Relaxed structures from a DFT study of a free-standing 1.26 nm diameter [100] nanowire of WSi2 (I4/mmm); 30 atoms per repeat

They can include metastable forms, forms that only their symmetry keeps from distorting, and reference structures, such as a clean host or a free molecule. Many lattices were held, and may come from another functional.

A wire (20 Si and 10 W atoms), relaxed in PBEsol:
30
Lattice="3.2138 0 0 0 23.3 0 0 -11.65 20.1784" pbc="T F F"
Si 0 4.581 4.977
Si 0 7.916 4.988
W 1.607 6.257 6.155
W 1.607 3.111 6.293
W 1.607 9.389 6.274
Si 0 1.533 7.538
Si 0 4.657 7.495
Si 0 7.852 7.498
Si 0 10.949 7.518
Si 1.607 3.079 8.79
Si 1.607 6.266 8.763
Si 1.607 9.484 8.794
Si 1.607 -0.22 8.893
W 0 1.594 10.089
W 0 4.743 10.089
W 0 7.805 10.089
W 0 10.901 10.089
Si 1.607 -0.22 11.285
Si 1.607 3.079 11.389
Si 1.607 6.266 11.415
Si 1.607 9.484 11.384
Si 0 1.533 12.64
Si 0 4.657 12.683
Si 0 7.852 12.681
Si 0 10.949 12.661
W 1.607 3.111 13.885
W 1.607 9.389 13.904
W 1.607 6.257 14.023
Si 0 4.581 15.201
Si 0 7.916 15.191

A wire (20 Si and 10 W atoms), relaxed in r2SCAN:
30
Lattice="3.2138 0 0 0 23.3 0 0 -11.65 20.1784" pbc="T F F"
Si 0 4.564 4.993
Si 0 7.933 5.002
W 1.607 6.26 6.154
W 1.607 3.093 6.297
W 1.607 9.408 6.277
Si 0 4.651 7.496
Si 0 7.862 7.501
Si 0 10.952 7.526
Si 0 1.529 7.554
Si 1.607 3.072 8.795
Si 1.607 6.268 8.766
Si 1.607 9.503 8.804
Si 1.607 -0.248 8.901
W 0 1.579 10.089
W 0 4.736 10.089
W 0 7.813 10.089
W 0 10.929 10.089
Si 1.607 -0.248 11.277
Si 1.607 3.072 11.384
Si 1.607 6.268 11.413
Si 1.607 9.503 11.374
Si 0 1.529 12.625
Si 0 4.651 12.682
Si 0 7.862 12.677
Si 0 10.952 12.652
W 1.607 3.093 13.881
W 1.607 9.408 13.901
W 1.607 6.26 14.024
Si 0 4.564 15.185
Si 0 7.933 15.177
